Relaxed point defects in SiC (F-43m)

Each is one defect in a periodic cell, named by the atoms that it adds and removes. Nearby atoms may have rearranged, and its site needn't be the most stable one. Unless it was free, the lattice is the bulk crystal's, which may come from another functional.

Se in place of one C atom (C35SeSi36, charge +2), loosely relaxed in r2SCAN:
72
Lattice="0 -4.3563 8.7126 8.7126 0 4.3563 -4.3563 8.7126 0" pbc="T T T"
Se 1.09 1.09 1.087
C -1.124 3.306 1.088
Si -2.216 4.391 2.186
Si 0.03 6.497 2.181
Si 2.375 -0.194 2.374
Si -0.193 2.376 2.371
C 1.087 -1.12 3.305
C -1.12 1.095 3.305
C 3.304 1.092 3.3
C 1.09 3.303 3.298
C -1.091 5.444 3.276
C 3.264 5.437 3.262
C 1.091 7.615 3.265
Si 2.156 6.498 4.35
Si 0.001 0.007 4.376
Si 4.395 -0.001 4.386
Si 2.18 2.186 4.371
Si 6.518 2.182 4.359
Si -0.006 4.381 4.395
Si 4.351 4.354 4.354
Si -2.175 6.506 4.395
C 3.276 -1.086 5.447
C 1.085 1.107 5.436
C 3.269 3.27 5.445
C 5.429 5.456 5.442
C 3.232 7.594 5.446
C 5.458 1.098 5.459
C -1.095 3.271 5.455
C -3.274 5.433 5.458
C 1.094 5.44 5.452
Si -0.001 -2.179 6.518
Si 2.187 0.04 6.501
Si 6.528 0.011 6.537
Si -0.003 2.185 6.539
Si 4.358 2.191 6.536
Si -2.185 4.356 6.528
Si 2.184 4.353 6.541
Si 0.039 6.543 6.511
Si 4.351 6.523 6.536
C 1.089 -1.053 7.585
C 5.455 -1.082 7.62
C -1.091 1.09 7.623
C 3.274 1.094 7.616
C -3.271 3.23 7.592
C 1.088 3.266 7.622
C 5.441 3.275 7.63
C -1.059 5.446 7.588
C 3.266 5.448 7.625
Si 2.373 -1.981 8.516
Si 6.539 -2.174 8.707
Si 0.002 0.019 8.71
Si 4.391 0.032 8.701
Si -2.184 2.16 8.714
Si 2.18 2.177 8.702
Si 6.504 2.192 8.748
Si 0.014 4.357 8.706
Si 4.346 4.357 8.715
C 5.436 -3.262 9.785
C 3.305 -1.057 9.798
C 7.623 -1.088 9.802
C 1.102 1.077 9.794
C 5.45 1.085 9.806
C -1.056 3.231 9.799
C 3.26 3.261 9.797
Si 4.376 -2.178 10.885
Si 2.181 0.009 10.883
Si 6.538 -0.002 10.894
Si 4.343 2.146 10.861
Si 2.145 4.35 10.852
C 7.585 -3.266 11.944
C 5.445 -1.088 11.979
Si 4.16 4.164 12.874

Se in place of one C atom (C71SeSi72), relaxed in r2SCAN:
144
Lattice="-8.7126 -6.5345 6.5345 -8.7126 -6.5345 -6.5345 8.7126 -6.5345 6.5345" pbc="T T T"
Si -6.318 -6.753 -4.143
C -7.628 -7.661 -3.228
C -5.406 -5.443 -3.231
Si -10.88 -8.708 -2.184
Si -6.526 -8.747 -2.142
Si -4.324 -6.547 -2.142
C -9.804 -11.982 -1.083
C -5.44 -11.982 -1.082
C -11.969 -9.793 -1.095
C -7.627 -9.818 -1.076
C -3.27 -9.801 -1.09
C -9.799 -7.622 -1.086
C -5.444 -7.629 -1.077
C -3.257 -5.444 -1.077
Si -8.713 -13.065 0.008
Si -10.886 -10.887 -0.003
Si -6.532 -10.898 0.007
Si -2.195 -10.886 -0.001
Si -8.715 -8.72 0.003
Si -4.357 -8.716 0.007
Si -0.003 -8.694 -0.001
Si -6.536 -6.536 0.004
Si -2.172 -6.528 0.008
Si -4.364 -4.364 0.005
Si -2.21 -2.213 -0.011
C -9.804 -14.157 1.091
C -5.442 -14.157 1.09
C -11.98 -11.979 1.088
C -7.624 -11.98 1.09
C -3.268 -11.978 1.09
Se 1.09 -11.979 1.09
C -9.805 -9.804 1.089
C -5.444 -9.804 1.089
C -1.128 -9.761 1.084
C -7.624 -7.629 1.087
C -3.279 -7.609 1.09
C 1.091 -7.622 1.088
C -5.455 -5.445 1.09
C -1.079 -5.448 1.092
C -3.276 -3.283 1.091
C 1.088 -3.268 1.09
C -1.128 -1.127 1.095
Si -8.714 -15.241 2.176
Si -10.888 -13.074 2.18
Si -6.532 -13.063 2.172
Si -2.195 -13.071 2.18
Si -13.052 -10.886 2.178
Si -8.715 -10.897 2.172
Si -4.362 -10.885 2.181
Si -10.892 -8.715 2.171
Si -6.534 -8.718 2.174
Si -2.212 -8.679 2.192
Si 2.182 -8.695 2.179
Si -8.71 -6.538 2.173
Si -4.365 -6.526 2.177
Si 0.003 -6.529 2.185
Si -2.169 -4.364 2.174
Si 2.177 -4.363 2.183
Si -0.004 -2.194 2.18
Si -0.215 -10.672 2.389
C -11.97 -14.165 3.275
C -3.268 -14.158 3.269
C -7.627 -14.141 3.256
C -9.807 -11.979 3.263
C -5.444 -11.978 3.264
C -1.127 -11.98 3.303
C -11.979 -9.801 3.268
C -7.621 -9.816 3.254
C -3.278 -9.795 3.275
C 1.094 -9.763 3.304
C -9.803 -7.63 3.254
C -5.448 -7.624 3.265
C -1.09 -7.617 3.272
C 3.269 -7.621 3.265
C -3.257 -5.447 3.257
C 1.092 -5.447 3.275
C -1.087 -3.271 3.266
C 3.269 -3.276 3.272
Si -6.525 -15.21 4.321
Si -8.723 -8.747 4.321
Si -6.532 -6.537 4.339
Si -4.322 -4.343 4.323
Si -10.881 -15.252 4.363
Si -8.718 -13.061 4.352
Si -4.358 -13.061 4.353
Si -0.003 -13.069 4.375
Si -10.89 -10.896 4.356
Si -6.533 -10.895 4.354
Si -2.21 -10.876 4.392
Si 2.182 -10.888 4.374
Si -4.366 -8.708 4.363
Si -0.008 -8.68 4.394
Si 4.348 -8.717 4.352
Si -2.176 -6.529 4.359
Si 2.184 -6.531 4.362
Si -0.003 -4.364 4.361
Si 4.355 -4.363 4.358
C -7.628 -16.297 5.407
C -9.802 -14.153 5.448
C -5.443 -14.147 5.442
C -7.625 -11.979 5.44
C 1.09 -11.979 5.444
C -9.803 -9.811 5.443
C -5.447 -9.804 5.449
C 3.267 -9.803 5.449
C -7.621 -7.661 5.408
C -3.266 -7.624 5.445
C 5.439 -7.63 5.438
C -5.408 -5.446 5.409
C -3.277 -11.981 5.457
C -1.09 -9.797 5.458
C 1.094 -7.61 5.46
Si -6.319 -17.206 6.323
Si -8.929 -6.751 6.323
Si -4.323 -15.212 6.522
Si -6.535 -13.059 6.53
Si -2.169 -13.059 6.537
Si -8.713 -10.898 6.532
Si -4.363 -10.895 6.54
Si 0.004 -10.887 6.54
Si -6.533 -8.729 6.535
Si -2.178 -8.709 6.541
Si 2.182 -8.709 6.539
Si -4.34 -6.538 6.532
Si 4.355 -6.542 6.534
C -5.406 -16.296 7.628
C -3.256 -14.141 7.622
C -5.453 -11.978 7.623
C -1.078 -11.979 7.623
C -3.256 -9.816 7.624
C 1.09 -9.797 7.626
C -5.406 -7.662 7.619
Si -4.364 -13.062 8.706
Si -2.169 -10.899 8.709
Si 2.178 -10.887 8.711
Si -4.323 -8.747 8.726
Si 4.357 -8.711 8.708
C -3.277 -11.978 9.79
C 1.089 -11.981 9.803
C -1.088 -9.802 9.799
C 3.271 -9.796 9.794
Si -2.209 -13.082 10.854
Si -0.002 -10.889 10.872
C -1.128 -11.977 11.943

Se in place of one C atom (C71SeSi72, charge +1, atomic moments summing to 0.2 μB), relaxed in r2SCAN:
144
Lattice="-8.7126 -6.5345 6.5345 -8.7126 -6.5345 -6.5345 8.7126 -6.5345 6.5345" pbc="T T T"
Si -6.323 -6.748 -4.146
C -7.627 -7.662 -3.228
C -5.406 -5.445 -3.23
Si -10.881 -8.71 -2.182
Si -8.714 -6.535 -2.156
Si -6.528 -8.751 -2.139
Si -4.32 -6.546 -2.139
C -9.804 -11.983 -1.084
C -5.439 -11.983 -1.083
C -11.97 -9.795 -1.093
C -7.627 -9.82 -1.074
C -3.268 -9.802 -1.089
C -9.799 -7.624 -1.086
C -5.443 -7.63 -1.079
C -3.256 -5.443 -1.074
Si -8.713 -13.065 0.009
Si -10.886 -10.888 -0.002
Si -6.532 -10.9 0.008
Si -2.198 -10.889 0
Si -8.715 -8.72 0.004
Si -4.357 -8.717 0.007
Si -0.001 -8.692 0
Si -6.536 -6.538 0.005
Si -2.171 -6.53 0.009
Si -4.363 -4.364 0.007
Si -2.212 -2.217 -0.009
C -9.804 -14.157 1.091
C -5.44 -14.157 1.091
C -11.979 -11.98 1.089
C -7.624 -11.981 1.091
C -3.267 -11.979 1.091
Se 1.091 -11.981 1.09
C -9.805 -9.805 1.091
C -5.444 -9.805 1.09
C -1.127 -9.763 1.087
C -7.624 -7.63 1.087
C -3.28 -7.61 1.089
C 1.092 -7.622 1.088
C -5.454 -5.447 1.091
C -1.078 -5.449 1.093
C -3.275 -3.284 1.094
C 1.088 -3.269 1.091
C -1.126 -1.127 1.093
Si -8.713 -15.243 2.176
Si -10.888 -13.073 2.181
Si -6.531 -13.063 2.172
Si -2.197 -13.07 2.18
Si -13.049 -10.889 2.179
Si -8.715 -10.899 2.173
Si -4.361 -10.887 2.182
Si -10.892 -8.716 2.172
Si -6.534 -8.718 2.174
Si -2.214 -8.677 2.191
Si 2.181 -8.693 2.179
Si -8.71 -6.54 2.173
Si -4.365 -6.529 2.178
Si 0.004 -6.532 2.186
Si -2.168 -4.364 2.175
Si 2.176 -4.363 2.184
Si -0.002 -2.199 2.18
Si -0.209 -10.679 2.386
C -11.972 -14.165 3.275
C -3.266 -14.159 3.269
C -7.627 -14.142 3.254
C -9.807 -11.98 3.265
C -5.444 -11.979 3.266
C -1.126 -11.981 3.304
C -11.98 -9.802 3.269
C -7.621 -9.817 3.254
C -3.276 -9.797 3.275
C 1.093 -9.765 3.304
C -9.803 -7.63 3.258
C -5.448 -7.625 3.267
C -1.089 -7.62 3.274
C 3.269 -7.622 3.267
C -3.256 -5.45 3.257
C 1.092 -5.449 3.274
C -1.086 -3.271 3.269
C 3.269 -3.276 3.273
Si -6.527 -15.209 4.319
Si -8.721 -8.75 4.32
Si -6.533 -6.536 4.337
Si -4.319 -4.346 4.322
Si -10.882 -15.252 4.362
Si -8.716 -13.063 4.353
Si -4.356 -13.063 4.353
Si -10.89 -10.896 4.356
Si -6.533 -10.896 4.354
Si -2.212 -10.879 4.394
Si 2.181 -10.89 4.378
Si -4.364 -8.709 4.363
Si -0.005 -8.679 4.397
Si 4.35 -8.717 4.354
Si -2.176 -6.531 4.36
Si 2.183 -6.532 4.363
Si -0.002 -4.366 4.362
Si 4.356 -4.364 4.359
C -7.626 -16.299 5.408
C -9.801 -14.155 5.448
C -5.442 -14.149 5.442
C -7.625 -11.98 5.441
C 1.09 -11.979 5.446
C -9.802 -9.811 5.443
C -5.447 -9.804 5.448
C 3.268 -9.804 5.449
C -7.621 -7.661 5.41
C -3.267 -7.625 5.446
C 5.442 -7.63 5.44
C -5.409 -5.446 5.41
C -3.277 -11.983 5.458
C -1.09 -9.799 5.456
C 1.095 -7.612 5.462
Si -6.325 -17.213 6.327
Si -8.923 -6.746 6.326
Si -4.32 -15.21 6.523
Si -6.535 -13.061 6.53
Si -2.169 -13.061 6.537
Si -8.712 -10.899 6.533
Si -4.363 -10.896 6.54
Si 0.004 -10.887 6.541
Si -6.534 -8.733 6.536
Si -2.177 -8.71 6.54
Si 2.183 -8.711 6.541
Si -4.337 -6.536 6.534
Si 4.356 -6.541 6.535
C -5.407 -16.298 7.626
C -3.255 -14.142 7.625
C -5.453 -11.978 7.624
C -1.079 -11.98 7.624
C -3.255 -9.817 7.622
C 1.091 -9.799 7.627
C -5.406 -7.662 7.622
Si -4.364 -13.064 8.706
Si -2.169 -10.898 8.709
Si 2.178 -10.888 8.712
Si -4.32 -8.751 8.725
Si 4.358 -8.712 8.709
C -3.278 -11.977 9.788
C 1.088 -11.982 9.802
C -1.088 -9.802 9.8
C 3.271 -9.798 9.797
Si -2.212 -13.081 10.852
Si -0.001 -10.89 10.87
C -1.127 -11.978 11.943

Se in place of one C atom (C35SeSi36, charge +2), relaxed in HSE06:
72
Lattice="0 -4.3563 8.7126 8.7126 0 4.3563 -4.3563 8.7126 0" pbc="T T T"
Se 1.09 1.09 1.089
C -1.125 3.308 1.087
Si -2.217 4.392 2.187
Si 0.032 6.496 2.181
Si 2.383 -0.203 2.383
Si -0.202 2.386 2.38
C 1.087 -1.122 3.306
C -1.12 1.094 3.306
C 3.306 1.093 3.301
C 1.091 3.306 3.299
C -1.091 5.445 3.276
C 3.264 5.438 3.262
C 1.091 7.616 3.265
Si 2.155 6.498 4.349
Si 0.002 0.008 4.377
Si 4.396 -0.001 4.388
Si 2.181 2.187 4.37
Si 6.518 2.182 4.359
Si -0.007 4.382 4.395
Si 4.352 4.354 4.353
Si -2.175 6.505 4.396
C 3.275 -1.086 5.447
C 1.086 1.108 5.435
C 3.27 3.271 5.445
C 5.427 5.457 5.442
C 3.23 7.593 5.448
C 5.459 1.098 5.46
C -1.094 3.271 5.454
C -3.275 5.431 5.458
C 1.095 5.439 5.452
Si -0.002 -2.179 6.517
Si 2.187 0.041 6.5
Si 6.527 0.01 6.538
Si -0.003 2.185 6.538
Si 4.358 2.191 6.537
Si -2.186 4.354 6.527
Si 2.184 4.352 6.54
Si 0.038 6.543 6.51
Si 4.35 6.523 6.537
C 1.087 -1.052 7.583
C 5.454 -1.083 7.621
C -1.09 1.09 7.623
C 3.274 1.095 7.616
C -3.271 3.228 7.592
C 1.088 3.266 7.621
C 5.441 3.275 7.63
C -1.059 5.444 7.587
C 3.265 5.447 7.626
Si 2.38 -1.973 8.508
Si 6.539 -2.173 8.708
Si 0.003 0.019 8.711
Si 4.392 0.033 8.7
Si -2.184 2.159 8.715
Si 2.18 2.178 8.702
Si 6.504 2.192 8.748
Si 0.014 4.356 8.705
Si 4.346 4.356 8.714
C 5.435 -3.263 9.783
C 3.307 -1.057 9.798
C 7.623 -1.087 9.802
C 1.104 1.077 9.793
C 5.451 1.084 9.806
C -1.055 3.23 9.799
C 3.26 3.261 9.797
Si 4.378 -2.178 10.885
Si 2.182 0.01 10.883
Si 6.539 -0.002 10.894
Si 4.344 2.145 10.86
Si 2.144 4.35 10.852
C 7.584 -3.265 11.943
C 5.446 -1.088 11.979
Si 4.151 4.156 12.866

Se in place of one C atom (C35SeSi36, charge +1, atomic moments summing to 0.2 μB), loosely relaxed in HSE06:
72
Lattice="0 -4.3563 8.7126 8.7126 0 4.3563 -4.3563 8.7126 0" pbc="T T T"
Se 1.089 1.081 1.085
C -1.129 3.305 1.081
Si -2.215 4.385 2.186
Si 0.023 6.501 2.182
Si 2.391 -0.218 2.395
Si -0.205 2.389 2.379
C 1.078 -1.126 3.304
C -1.123 1.091 3.301
C 3.306 1.095 3.299
C 1.093 3.304 3.296
C -1.095 5.441 3.272
C 3.261 5.434 3.258
C 1.089 7.613 3.261
Si 4.347 4.35 4.347
Si 2.155 6.501 4.342
Si -0.005 0.003 4.367
Si 4.387 -0.009 4.378
Si 2.18 2.189 4.361
Si 6.52 2.184 4.351
Si -0.013 4.374 4.385
Si -2.176 6.509 4.387
C 3.271 -1.09 5.446
C 1.084 1.105 5.43
C 3.267 3.268 5.442
C 1.09 5.439 5.447
C 5.426 5.456 5.439
C 3.227 7.589 5.447
C 5.457 1.094 5.454
C -1.097 3.268 5.452
C -3.278 5.429 5.456
Si -0.008 -2.178 6.519
Si 2.185 0.033 6.503
Si 6.529 0.004 6.538
Si -0.008 2.184 6.536
Si 4.357 2.19 6.533
Si 2.18 4.348 6.538
Si -2.186 4.35 6.53
Si 0.031 6.544 6.512
Si 4.344 6.525 6.538
C 1.079 -1.054 7.579
C 5.451 -1.086 7.616
C -1.093 1.088 7.619
C 3.271 1.094 7.611
C -3.273 3.225 7.587
C 1.086 3.262 7.617
C 5.437 3.271 7.625
C -1.062 5.44 7.585
C 3.261 5.443 7.622
Si 2.377 -1.971 8.499
Si 6.535 -2.174 8.701
Si -0.004 0.012 8.703
Si 4.385 0.027 8.693
Si -2.185 2.164 8.706
Si 2.177 2.176 8.696
Si 6.505 2.193 8.739
Si 0.006 4.35 8.698
Si 4.343 4.351 8.708
C 5.43 -3.266 9.78
C 3.304 -1.059 9.794
C 7.619 -1.091 9.796
C 1.098 1.074 9.792
C 5.447 1.083 9.801
C -1.059 3.227 9.791
C 3.257 3.258 9.79
Si 4.37 -2.175 10.884
Si 2.181 0.001 10.882
Si 6.537 -0.007 10.893
Si 4.339 2.147 10.86
Si 2.144 4.343 10.852
C 7.579 -3.267 11.938
C 5.443 -1.09 11.976
Si 4.142 4.147 12.856

Se in place of one C atom (C35SeSi36), loosely relaxed in HSE06:
72
Lattice="0 -4.3563 8.7126 8.7126 0 4.3563 -4.3563 8.7126 0" pbc="T T T"
Se 1.091 1.076 1.088
C -1.132 3.301 1.075
Si -2.213 4.375 2.187
Si 0.016 6.504 2.185
Si 2.408 -0.241 2.412
Si -0.213 2.396 2.384
C 1.07 -1.131 3.303
C -1.125 1.088 3.3
C 3.304 1.097 3.297
C 1.095 3.301 3.294
C -1.097 5.435 3.268
C 3.259 5.431 3.257
C 1.088 7.609 3.259
Si 6.518 2.184 4.345
Si 4.343 4.345 4.343
Si 2.156 6.504 4.337
Si -0.009 -0.002 4.359
Si 4.379 -0.016 4.369
Si 2.182 2.192 4.354
Si -0.017 4.365 4.376
Si -2.174 6.513 4.377
C 3.268 -1.093 5.446
C 1.084 1.102 5.427
C 3.265 3.266 5.443
C 1.085 5.437 5.444
C 5.424 5.454 5.439
C 3.224 7.585 5.45
C 5.454 1.09 5.453
C -1.098 3.264 5.451
C -3.276 5.427 5.455
Si -0.012 -2.177 6.52
Si 2.184 0.025 6.506
Si 6.53 -0.001 6.542
Si -0.011 2.184 6.537
Si 4.353 2.189 6.535
Si -2.185 4.342 6.534
Si 2.178 4.346 6.539
Si 0.025 6.545 6.516
Si 4.339 6.528 6.539
C 1.073 -1.058 7.576
C 5.45 -1.089 7.615
C -1.096 1.084 7.616
C 3.267 1.093 7.611
C -3.274 3.221 7.585
C 1.083 3.259 7.615
C 5.432 3.269 7.624
C -1.065 5.435 7.581
C 3.259 5.44 7.621
Si 2.381 -1.965 8.488
Si 6.533 -2.174 8.698
Si -0.01 0.004 8.698
Si 4.378 0.019 8.688
Si -2.186 2.166 8.7
Si 2.174 2.177 8.693
Si 6.506 2.195 8.733
Si -0.003 4.343 8.691
Si 4.339 4.348 8.704
C 5.426 -3.27 9.778
C 3.302 -1.061 9.793
C 7.616 -1.092 9.794
C 1.096 1.069 9.791
C 5.442 1.083 9.798
C -1.059 3.221 9.784
C 3.254 3.257 9.786
Si 4.364 -2.174 10.887
Si 2.183 -0.007 10.885
Si 6.535 -0.011 10.893
Si 4.334 2.149 10.864
Si 2.145 4.338 10.857
C 7.576 -3.265 11.935
C 5.441 -1.092 11.974
Si 4.127 4.133 12.844

O in place of one C atom (C71OSi72, charge +2), relaxed in r2SCAN:
144
Lattice="-8.7126 -6.5345 6.5345 -8.7126 -6.5345 -6.5345 8.7126 -6.5345 6.5345" pbc="T T T"
C -9.786 -7.607 -5.437
Si -6.47 -6.598 -4.294
C -9.801 -9.799 -3.268
C -5.446 -9.797 -3.27
C -7.633 -7.606 -3.285
C -5.463 -5.435 -3.284
Si -4.359 -10.89 -2.177
Si -10.889 -8.712 -2.179
Si -6.529 -8.717 -2.173
Si -8.711 -6.533 -2.163
Si -4.351 -6.538 -2.174
C -14.173 -11.989 -1.075
C -11.981 -9.802 -1.088
C -7.625 -9.796 -1.094
C -3.265 -9.802 -1.088
C -9.801 -7.623 -1.091
C -5.446 -7.62 -1.094
C -3.27 -5.443 -1.094
Si -13.053 -13.067 0.001
Si -8.713 -13.068 0.001
Si -10.884 -10.889 -0.001
Si -6.536 -10.89 0
Si -2.193 -10.893 0.002
Si -8.712 -8.713 0.002
Si -4.359 -8.713 0
Si 0.003 -8.697 0.001
Si -6.533 -6.535 0.005
Si -2.178 -6.533 -0.002
Si -4.356 -4.355 0
Si -0.001 -4.361 -0.001
Si -2.185 -2.183 -0.006
C -14.173 -14.142 1.079
C -11.978 -11.979 1.089
C -7.624 -11.98 1.089
C -3.27 -11.979 1.089
O 1.102 -11.988 1.082
C -9.802 -9.8 1.09
C -5.445 -9.8 1.088
C -1.074 -9.816 1.08
C -7.624 -7.623 1.089
C -3.265 -7.626 1.086
C 1.089 -7.621 1.089
C -5.442 -5.445 1.088
C -1.093 -5.444 1.088
C -3.265 -3.262 1.091
C 1.089 -3.268 1.089
Si -10.883 -13.069 2.179
Si -6.536 -13.068 2.178
Si -2.194 -13.066 2.175
Si -13.054 -10.892 2.177
Si -8.712 -10.891 2.178
Si -4.365 -10.889 2.179
Si -10.888 -8.714 2.178
Si -6.536 -8.713 2.177
Si -2.187 -8.706 2.183
Si 2.175 -8.697 2.176
Si -8.714 -6.535 2.173
Si -4.357 -6.535 2.177
Si -0.002 -6.528 2.178
Si -2.179 -4.356 2.178
Si 2.18 -4.361 2.179
Si 0.002 -2.193 2.176
Si -0.076 -10.815 2.254
C -11.982 -14.156 3.266
C -7.625 -14.163 3.272
C -3.265 -14.156 3.266
C -9.802 -11.979 3.268
C -5.445 -11.981 3.268
C -1.075 -11.989 3.253
C -11.982 -9.802 3.266
C -7.622 -9.798 3.271
C -3.266 -9.802 3.266
C 1.097 -9.816 3.253
C -9.802 -7.621 3.271
C -5.446 -7.622 3.269
C -1.089 -7.626 3.264
C 3.265 -7.625 3.266
C -3.27 -5.447 3.27
C 1.088 -5.444 3.266
Si -8.719 -8.719 4.349
Si -6.536 -6.533 4.34
Si -10.889 -15.247 4.357
Si -6.529 -15.241 4.351
Si -8.711 -13.067 4.356
Si -4.359 -13.069 4.355
Si -10.888 -10.891 4.355
Si -6.536 -10.893 4.356
Si -2.187 -10.885 4.363
Si 2.175 -10.892 4.373
Si -4.359 -8.712 4.357
Si -0.008 -8.704 4.364
Si 4.354 -8.712 4.356
Si -2.176 -6.533 4.357
Si 2.176 -6.532 4.356
Si -4.35 -4.351 4.35
Si 0.001 -4.357 4.357
C -9.801 -14.16 5.446
C -5.446 -14.162 5.448
C -7.623 -11.98 5.446
C -3.265 -11.982 5.442
C 1.088 -11.98 5.447
C -9.801 -9.797 5.448
C -5.446 -9.8 5.446
C -1.089 -9.804 5.442
C 3.266 -9.802 5.443
C -3.269 -7.622 5.446
C 1.089 -7.627 5.441
C 5.446 -7.622 5.446
C -1.09 -5.446 5.444
C 3.266 -5.444 5.444
C -9.785 -18.505 5.462
C -7.633 -16.353 5.462
C -7.614 -7.609 5.459
Si -6.468 -17.362 6.469
Si -4.35 -15.242 6.53
Si -6.532 -13.063 6.534
Si -2.179 -13.07 6.535
Si -4.356 -10.891 6.534
Si -0.002 -10.89 6.54
Si -6.536 -8.728 6.535
Si -2.177 -8.712 6.535
Si 2.176 -8.712 6.536
Si -8.778 -6.603 6.465
Si 4.348 -6.535 6.534
C -5.462 -16.352 7.633
C -3.27 -14.162 7.626
C -5.441 -11.98 7.624
C -1.094 -11.98 7.624
C -3.27 -9.798 7.622
C 1.088 -9.802 7.623
C -1.09 -7.625 7.622
C 3.266 -7.625 7.624
Si -4.356 -13.069 8.714
Si -2.179 -10.89 8.713
Si 2.179 -10.89 8.707
Si -4.35 -8.717 8.717
Si 0.001 -8.712 8.711
Si 4.353 -8.711 8.712
C -3.265 -11.977 9.807
C 1.089 -11.979 9.799
C -1.089 -9.802 9.804
C 3.266 -9.804 9.805
Si -2.185 -13.074 10.886
Si 0.002 -10.892 10.875

O in place of one C atom (C71OSi72), relaxed in r2SCAN:
144
Lattice="-8.7126 -6.5345 6.5345 -8.7126 -6.5345 -6.5345 8.7126 -6.5345 6.5345" pbc="T T T"
C -9.796 -7.616 -5.436
Si -6.451 -6.619 -4.283
C -7.629 -7.614 -3.272
C -5.454 -5.438 -3.276
Si -13.068 -10.883 -2.179
Si -10.887 -8.71 -2.181
Si -6.525 -8.714 -2.174
Si -8.713 -6.535 -2.171
Si -4.354 -6.541 -2.175
C -14.169 -11.985 -1.078
C -5.444 -11.979 -1.088
C -11.978 -9.802 -1.09
C -7.623 -9.8 -1.094
C -3.265 -9.801 -1.088
C -9.8 -7.622 -1.09
C -5.445 -7.621 -1.087
C -3.27 -5.442 -1.094
Si -10.885 -10.888 -0.001
Si -6.533 -10.889 0
Si -2.184 -10.886 0
Si -8.711 -8.714 0
Si -4.357 -8.714 0.002
Si -0.002 -8.706 -0.002
Si -6.535 -6.532 0.003
Si -2.178 -6.53 -0.001
Si -4.358 -4.357 0
Si -0.001 -4.359 0
Si -2.182 -2.179 -0.006
C -11.979 -11.979 1.089
C -7.623 -11.98 1.09
C -3.266 -11.978 1.09
O 1.088 -11.974 1.078
C -9.801 -9.8 1.089
C -5.445 -9.8 1.089
C -1.085 -9.804 1.08
C -7.623 -7.624 1.089
C -3.267 -7.622 1.089
C 1.09 -7.625 1.089
C -5.445 -5.444 1.089
C -1.091 -5.444 1.09
C -3.266 -3.266 1.089
C 1.09 -3.264 1.089
Si -13.062 -15.25 2.186
Si -8.711 -15.244 2.179
Si -4.357 -15.244 2.178
Si -10.885 -13.07 2.179
Si -6.534 -13.069 2.18
Si -2.184 -13.071 2.179
Si -13.062 -10.886 2.178
Si -8.712 -10.889 2.179
Si -4.36 -10.888 2.18
Si -0.078 -10.808 2.246
Si -10.889 -8.714 2.177
Si -6.535 -8.714 2.179
Si -2.183 -8.708 2.185
Si 2.181 -8.707 2.18
Si -8.711 -6.532 2.176
Si -4.358 -6.531 2.178
Si -0.001 -6.529 2.178
Si -2.179 -4.358 2.18
Si 2.18 -4.36 2.178
Si -0.002 -2.182 2.18
C -9.8 -16.336 3.268
C -11.978 -14.157 3.269
C -7.624 -14.159 3.273
C -3.265 -14.156 3.267
C -9.801 -11.978 3.267
C -5.445 -11.98 3.268
C -1.077 -11.985 3.257
C -11.981 -9.801 3.267
C -7.623 -9.799 3.273
C -3.268 -9.801 3.269
C 1.095 -9.81 3.261
C -9.8 -7.621 3.266
C -5.446 -7.622 3.269
C -1.089 -7.623 3.265
C 3.267 -7.623 3.265
C -3.271 -5.446 3.273
C 1.09 -5.445 3.267
C -1.088 -3.266 3.265
C 3.268 -3.266 3.265
Si -6.532 -6.535 4.349
Si -10.886 -15.247 4.359
Si -6.526 -15.245 4.354
Si -8.713 -13.066 4.357
Si -4.358 -13.067 4.356
Si -10.889 -10.89 4.355
Si -6.534 -10.892 4.358
Si -2.179 -10.883 4.359
Si 2.18 -10.888 4.364
Si -8.72 -8.713 4.354
Si -4.36 -8.711 4.359
Si -0.009 -8.71 4.36
Si 4.353 -8.713 4.354
Si -2.176 -6.532 4.357
Si 2.18 -6.532 4.356
Si 0 -4.358 4.356
Si 4.355 -4.357 4.358
C -9.801 -14.157 5.448
C -5.445 -14.158 5.449
C -7.623 -11.979 5.446
C -3.263 -11.981 5.441
C 1.09 -11.979 5.442
C -9.802 -9.8 5.448
C -5.445 -9.8 5.449
C -1.088 -9.803 5.448
C 3.266 -9.801 5.444
C -3.268 -7.622 5.446
C 1.09 -7.625 5.44
C 5.445 -7.622 5.444
C -1.088 -5.446 5.446
C -9.791 -18.506 5.455
C -7.629 -16.345 5.452
C -7.617 -7.613 5.452
Si -6.465 -17.351 6.472
Si -4.352 -15.245 6.528
Si -6.533 -13.064 6.535
Si -2.176 -13.067 6.534
Si -4.355 -10.893 6.534
Si 0.001 -10.892 6.538
Si -6.532 -8.717 6.534
Si -2.177 -8.71 6.536
Si 2.178 -8.71 6.535
Si -8.786 -6.609 6.469
Si -4.348 -6.537 6.534
Si 0 -6.535 6.534
Si 4.353 -6.536 6.535
C -5.451 -16.342 7.632
C -3.267 -14.158 7.624
C -5.443 -11.979 7.624
C -1.088 -11.98 7.624
C -3.266 -9.802 7.624
C 1.089 -9.8 7.624
C -5.447 -7.62 7.614
C -1.089 -7.624 7.623
C 3.267 -7.624 7.624
Si -4.355 -13.065 8.714
Si -2.176 -10.892 8.713
Si 2.178 -10.891 8.71
C -3.264 -11.977 9.807
C 1.09 -11.979 9.805
C 3.267 -9.803 9.8
Si -2.178 -13.074 10.889
Si -0.001 -10.888 10.883
